Relaxed surfaces of Li3Al3Zn2Be2S10 (I-42d)

Miller indices refer to the conventional cell with roughly a = 5.3 Å, c = 51.9 Å. A slab's termination, or an adsorbate's site, needn't be the most stable one. Unless it was free, the lattice is the bulk crystal's, which may come from another functional.

A (110) slab (18 Al, 12 Be, 18 Li, 60 S and 12 Zn atoms), relaxed in r2SCAN:
120
Lattice="7.5377 0 0 -3.7689 25.8498 0 0 0 23.7478" pbc="T T F"
S 1.844 19.379 6.769
S 1.731 9.314 6.869
S -2.026 14.368 6.902
S 5.641 3.762 6.967
S -1.928 24.468 6.968
S 1.969 3.729 7.217
Li 0.034 5.065 7.235
S 5.795 9.222 7.19
S 2.017 14.271 7.238
S -1.824 19.309 7.152
Li 3.709 20.68 7.17
S 1.926 24.458 7.225
Li -0.012 25.811 7.222
Al 0.107 20.319 7.497
Al 3.837 4.751 7.583
Zn 3.667 10.142 7.595
Be 0.105 10.168 7.614
Zn -0.101 15.232 7.621
Be 3.875 15.214 7.632
Al 3.806 25.449 7.601
S 3.801 6.577 8.842
Li 1.827 7.946 8.842
Li 1.919 18.167 8.821
S 0.13 1.372 8.929
Li 5.626 13.052 8.899
S 0.116 22.056 8.894
Be 1.899 2.614 8.983
Zn 5.672 2.606 8.987
Al 5.671 7.864 8.985
S 0.037 11.672 9.009
S 3.806 16.744 8.997
Al -1.912 18.079 9.027
Zn -1.874 23.295 8.971
Be 1.871 23.308 8.969
S 3.651 1.384 9.115
S -0.064 6.533 9.096
Al 1.886 12.981 9.076
S 3.633 22.085 9.106
S 3.723 11.687 9.297
S -0.044 16.819 9.284
S 1.811 3.852 10.748
S 5.506 9.157 10.849
S -1.963 19.438 10.842
S 1.8 24.522 10.762
Al 3.77 0.033 10.922
Li 7.529 0.029 10.931
Al -0.003 5.193 10.924
Li 3.752 5.249 10.914
S 1.739 14.32 10.907
Li 0.001 20.775 10.931
Al 3.755 20.764 10.933
S 5.711 3.86 10.994
S 2.009 9.162 10.981
Zn -0.017 10.384 10.999
Be 3.76 10.404 11.003
S -1.759 14.308 11.012
Zn 3.76 15.536 11.025
Be -0.013 15.564 11.014
S 1.953 19.409 10.973
S -1.81 24.527 11
S 3.894 1.383 12.736
Zn 1.875 2.611 12.723
Be 5.64 2.639 12.734
S 3.843 11.602 12.748
Be -1.893 23.329 12.745
Zn 1.868 23.309 12.749
S -0.146 1.395 12.841
S 0.069 6.484 12.775
Al 1.871 7.839 12.815
Li 5.654 7.85 12.816
Al -1.883 12.957 12.826
Li 1.875 12.954 12.816
S 0.057 16.784 12.753
Al 1.882 18.118 12.823
Li -1.901 18.174 12.834
S 3.893 22.087 12.767
S 3.69 6.513 12.906
S -0.148 22.082 12.899
S -0.085 11.597 12.986
S 3.695 16.777 13
S 5.61 3.894 14.464
S -1.931 24.611 14.451
S 1.748 9.16 14.642
S -2.002 14.309 14.633
Al 0.001 0.056 14.672
Al 3.741 5.154 14.721
S 1.82 19.457 14.652
S 1.922 24.597 14.738
Li 3.741 0.127 14.849
S 1.922 3.819 14.751
Be -0.014 10.383 14.779
Zn 3.779 10.371 14.777
S 2.015 14.297 14.819
Zn 0.019 15.53 14.761
Be 3.783 15.539 14.765
Al 0.017 20.789 14.763
Li 0.035 5.242 14.927
S 5.769 9.131 14.854
S -1.852 19.502 14.905
Li 3.712 20.871 14.906
Be 1.991 2.289 16.116
Zn 5.552 2.307 16.127
Al 1.921 12.524 16.146
Be 1.989 23.093 16.134
Al -1.816 17.676 16.165
Zn -1.986 23.067 16.153
Al 5.761 7.394 16.251
S 0.132 1.346 16.51
S 0.042 11.533 16.523
Li 5.642 12.886 16.525
S 3.854 16.654 16.531
Li 1.919 17.989 16.513
S 3.829 6.384 16.596
Li 1.825 7.756 16.578
S 0.142 22.147 16.558
S 3.628 1.443 16.846
S 3.725 11.543 16.78
S -0.013 16.686 16.78
S 3.616 22.238 16.879
S -0.04 6.454 16.979

A (107) slab (18 Al, 12 Be, 18 Li, 60 S and 12 Zn atoms), relaxed in r2SCAN with the first 47 atoms held:
120
Lattice="5.33 0 0 -2.665 31.8782 0 0 0 27.4841" pbc="T T F"
S 1.478 8.217 11.264
Li 2.665 28.759 11.352
S -1.29 17.363 11.523
Al 2.665 6.325 11.595
S 1.191 26.918 11.616
S 1.332 4.52 11.81
Be 0 15.675 11.769
Zn 2.665 25.121 12.013
S 4.139 13.929 12.102
Li 2.665 2.593 12.187
Al 0 12.04 12.433
S 1.187 0.754 12.451
S 1.29 23.266 12.497
S 3.957 10.258 12.615
Al 2.665 21.484 12.675
Zn 0 30.838 12.852
S 1.434 19.62 12.973
Zn 0 8.402 13.093
Al 2.665 17.756 13.271
S -1.373 28.982 13.33
S 1.29 15.973 13.448
S 3.852 6.608 13.494
Al 0 27.2 13.513
Li 0 4.769 13.758
S -1.191 25.311 13.843
Zn 2.665 14.119 13.933
S 3.997 2.842 14.136
Be 0 23.565 14.176
S 1.191 12.322 14.329
Al 0 1.037 14.351
S -1.29 21.877 14.422
Li 2.665 10.481 14.594
S 1.478 31.023 14.681
Li 0 19.928 14.839
S 1.373 8.533 15.006
Be 2.665 29.275 15.011
S -1.434 18.06 15.134
Be 2.665 6.846 15.257
S 1.373 27.588 15.262
Li 0 16.192 15.429
S 1.478 5.098 15.586
Li 2.665 25.64 15.674
S 4.04 14.244 15.845
Al 2.665 3.206 15.917
S 1.191 23.799 15.938
S 1.332 1.401 16.132
Be 0 12.556 16.091
Li -2.596 31.601 7.117
S -1.228 20.441 7.155
S 1.167 29.965 7.228
S -1.289 17.036 7.722
Be -0.334 18.882 7.943
S 1.165 3.878 8.067
Li 2.508 5.758 8.082
S 4.084 13.352 8.083
S 1.176 26.318 8.097
Zn 2.336 28.253 8.18
S 1.411 22.725 8.329
Al -0.329 15.248 8.542
Al 2.723 20.885 8.777
Al 2.383 24.579 8.774
S 1.3 0.226 8.984
Zn 2.375 2.258 9.043
S 3.6 9.753 9.006
Al 0.064 30.33 9.142
Zn -0.4 11.539 9.167
S 1.288 19.118 9.161
S -1.162 28.443 9.498
Zn 2.643 17.32 9.638
Li -0.243 8.212 9.718
S 4.037 6.024 9.762
Be -0.003 26.66 9.879
Al 0.047 4.23 10.001
S 1.258 15.443 10.036
Li 2.71 13.54 10.145
S -1.245 24.955 10.1
S 4.209 2.287 10.332
Li 0.092 22.874 10.436
Be -0.002 0.472 10.75
S 1.353 11.653 10.661
S -1.514 21.209 10.746
Be 2.707 9.961 10.856
S 1.37 30.71 10.915
Li -0.031 19.379 11.159
S 4.198 10.774 16.402
Zn 2.675 22.083 16.435
Li -0.006 31.318 16.515
Al 0.044 8.858 16.838
S 1.34 20.158 16.77
S -1.5 29.512 16.759
S 3.966 7.109 16.947
Al 2.683 18.347 17.079
S 1.45 16.461 17.346
Zn -0.026 27.73 17.26
Zn 0.044 5.287 17.549
S -1.332 25.847 17.592
S 1.286 12.866 17.734
Al 2.771 14.648 17.698
S 3.854 3.446 17.785
Zn 2.383 10.873 17.764
Be -0.287 20.402 17.993
Al 0.063 24.037 17.95
S -1.214 22.186 18.223
Li 0.007 1.666 18.295
S 1.396 31.548 18.402
S 1.232 9.2 18.68
S -1.26 18.801 18.729
Al 2.667 29.659 18.743
Be 2.349 26.016 18.827
Li 2.494 7.172 18.874
Li -0.282 16.702 19.081
S 1.414 27.847 19.057
Be 2.293 3.616 19.166
S 1.261 5.29 19.441
S 1.479 24.414 19.545
Li 0.292 13.536 19.746
S 3.721 14.764 19.651
Al -0.319 31.821 19.765
S 1.582 1.954 20.092
S -1.346 30.068 20.485

A (105) slab (18 Al, 12 Be, 18 Li, 60 S and 12 Zn atoms), relaxed in r2SCAN with the first 55 atoms held:
120
Lattice="5.33 0 0 -2.665 29.0821 0 0 0 29.4799" pbc="T T F"
Li 2.665 3.33 11.745
Zn 0 9.21 11.777
Zn 2.665 14.988 11.758
Li 0 20.868 11.79
Li 2.665 26.64 11.768
S 1.187 1.551 12.279
S 1.191 24.859 12.303
S 3.852 7.495 12.44
S 1.191 13.27 12.417
S -1.434 19.064 12.36
Li 0 17.261 12.929
Zn 0 28.919 12.942
Li 0 5.716 12.975
Li 2.665 11.488 12.952
Zn 2.665 23.14 12.962
S 3.997 3.866 13.634
S 1.373 9.623 13.649
S -1.29 15.396 13.63
S 1.29 21.378 13.716
S -1.373 27.154 13.691
Al 0 2.113 14.116
Be 2.665 7.993 14.148
Be 0 13.763 14.125
Al 0 25.419 14.136
Al 2.665 19.643 14.157
S 4.143 0.291 14.724
S 1.478 6.313 14.734
S 4.139 12.086 14.713
S 1.434 17.843 14.729
S -1.191 23.6 14.744
Al 2.665 4.491 15.341
Al 0 10.267 15.321
Al 2.665 16.044 15.3
Be 0 21.923 15.333
Be 2.665 27.694 15.309
S 1.29 14.308 15.741
S 1.332 2.738 15.823
S 3.957 8.532 15.766
S -1.29 20.291 15.827
S 1.373 26.063 15.808
Li 2.665 0.888 16.482
Zn 0 6.768 16.515
Zn 2.665 12.546 16.495
Li 0 18.426 16.528
Li 2.665 24.198 16.505
S 1.191 22.416 17.04
S -1.478 28.191 17.017
S -1.434 16.622 17.097
S 3.852 5.053 17.178
S 1.191 10.828 17.155
Li 0 3.274 17.712
Li 2.665 9.046 17.69
Li 0 14.819 17.667
Zn 2.665 20.698 17.699
Zn 0 26.477 17.68
S 1.124 3.936 7.518
Li -0.139 1.943 7.603
S 1.266 27.45 7.555
Zn 2.323 25.847 8.641
Zn 2.299 2.624 8.839
S 3.943 6.378 8.783
S -1.145 17.901 8.929
S 1.196 23.834 8.907
S 1.245 0.532 8.999
S 1.466 12.088 8.972
Al 0.013 4.791 9.282
Al 0.042 27.915 9.295
S 1.407 20.273 9.826
Al 2.352 22.184 9.806
Be 2.345 10.598 9.921
Be -0.31 16.361 9.867
S 4.221 2.757 9.986
S 1.422 8.756 9.997
S -1.238 14.551 9.968
S -1.173 26.087 10.005
Al 2.742 18.464 10.428
Al 2.701 6.982 10.508
Al 0.042 12.755 10.479
Be -0.035 24.41 10.538
Be -0.043 1.006 10.599
S 1.35 5.185 11.081
S 4.004 10.989 11.097
S 1.339 16.784 11.061
S -1.28 22.766 11.104
S 1.332 28.485 11.107
S 1.368 7.146 18.423
S 4.024 12.954 18.389
S 4.026 1.375 18.456
S 1.316 18.939 18.451
S -1.287 24.688 18.506
Be 2.664 5.561 18.83
Be 0.004 11.4 18.797
Al 2.688 17.155 18.942
Al 0.062 22.782 18.935
Al -2.61 28.711 18.88
S 1.535 3.782 19.514
S 4.182 9.613 19.482
Be 2.317 25.018 19.494
S 1.477 26.897 19.522
S 1.442 15.366 19.578
Be -0.318 19.317 19.595
S -1.276 21.143 19.577
Al 0.058 7.813 20.115
Al 2.681 1.909 20.176
Al 2.779 13.615 20.151
S 3.962 6.059 20.519
S 1.251 11.89 20.465
S 1.43 0.074 20.645
S -1.323 17.902 20.575
S 1.373 23.637 20.557
Li -0.125 25.417 20.573
Zn -0.297 4.059 20.796
Zn 2.366 9.963 20.779
Li -0.356 15.862 21.154
S 3.787 2.613 22.019
S 1.171 8.414 21.968
S 3.691 14.027 22.103
Li -0.035 0.927 22.164
Li 2.662 6.742 22.27
Li 0.422 13.073 22.29

A (112) slab (18 Al, 12 Be, 18 Li, 60 S and 12 Zn atoms), relaxed in r2SCAN with the first 40 atoms held:
120
Lattice="7.5377 0 0 0 26.1231 0 0 0 24.7564" pbc="T T F"
S 3.898 1.063 10.759
S 1.756 14.124 10.759
S 7.409 1.042 10.9
S 5.782 14.104 10.9
Zn 1.884 2.265 11.007
Be 5.653 2.261 11.006
Be 0 15.322 11.006
Zn 3.769 15.327 11.007
S 0.072 6.133 11.498
S 5.582 19.195 11.498
S 3.697 6.113 11.64
S 1.956 19.174 11.64
Al 1.884 7.447 11.762
Li 5.653 7.451 11.763
Li 0 20.513 11.763
Al 3.769 20.508 11.762
S 3.84 11.212 12.181
S 1.813 24.274 12.181
S 7.467 11.175 12.436
S 5.724 24.236 12.436
Li 1.884 12.518 12.501
Al 5.653 12.518 12.501
Al 0 25.579 12.501
Li 3.769 25.579 12.501
S 5.581 3.22 12.916
S 0.073 16.281 12.916
S 1.957 3.181 13.179
Li 0 4.523 13.24
Al 3.769 4.528 13.241
S 3.696 16.243 13.179
Al 1.884 17.589 13.241
Li 5.653 17.585 13.24
S 1.752 8.512 13.748
S 3.902 21.574 13.748
S 5.786 8.491 13.892
S 7.405 21.553 13.892
Be 0 9.714 13.997
Zn 3.769 9.709 13.996
Zn 1.884 22.771 13.996
Be 5.653 22.775 13.997
S 0.124 1.746 6.838
S 5.53 14.808 6.838
S 3.601 1.551 7.184
S 2.053 14.612 7.184
S 3.807 6.776 7.48
S 1.846 19.838 7.48
Be 1.77 2.422 7.686
Zn 5.706 2.385 7.662
Zn 7.485 15.446 7.662
Be 3.883 15.484 7.686
S 7.478 6.631 7.849
S 5.713 19.693 7.849
Li 1.941 8.038 8.001
Li 3.713 21.099 8.001
Al 5.549 7.592 8.332
Al 0.104 20.654 8.332
S 0.086 11.745 8.406
Li 5.628 12.989 8.423
S 5.567 24.806 8.406
Li 0.026 26.05 8.423
S 3.719 11.659 8.713
Al 1.914 12.939 8.735
S 1.934 24.72 8.713
Al 3.739 26.001 8.735
Li 3.744 5.192 9.23
Li 1.909 18.253 9.23
S 1.839 3.791 9.251
S 3.814 16.853 9.251
S 5.687 3.791 9.545
Al 0.006 5.076 9.453
S 7.504 16.853 9.545
Al 5.647 18.137 9.453
S 5.557 9.063 10.011
S 0.096 22.125 10.011
Zn 0.036 10.324 10.124
Zn 5.617 23.386 10.124
S 2.016 9.032 10.201
Be 3.763 10.265 10.155
S 3.638 22.093 10.201
Be 1.89 23.326 10.155
S 0.124 0.543 14.506
S 5.529 13.604 14.506
S 3.633 0.535 14.686
Zn 5.666 1.777 14.712
S 2.02 13.597 14.686
Zn 7.525 14.839 14.712
Be 1.833 1.788 14.751
Be 3.82 14.85 14.751
S 3.842 5.578 15.269
S 1.811 18.64 15.269
S 7.51 5.609 15.493
Al 5.635 6.882 15.487
S 5.681 18.67 15.493
Al 0.018 19.944 15.487
Li 1.953 6.938 15.604
Li 3.7 20 15.604
Al 1.93 11.708 15.71
Al 3.724 24.77 15.71
S 7.536 10.715 15.98
S 5.655 23.777 15.98
S 3.787 10.679 16.27
Li 5.664 12.225 16.332
S 1.866 23.741 16.27
Li 7.527 25.287 16.332
Al 7.467 3.628 16.484
Al 5.724 16.69 16.484
S 1.794 2.562 16.717
S 3.859 15.624 16.717
S 5.678 2.531 16.946
Li 3.747 3.855 16.862
S 7.513 15.592 16.946
Li 1.906 16.916 16.862
Zn 0.116 8.804 17.29
Be 3.682 8.879 17.285
Be 1.971 21.94 17.285
Zn 5.537 21.865 17.29
S 5.522 7.914 17.532
S 0.131 20.975 17.532
S 2.061 7.916 17.857
S 3.593 20.977 17.857
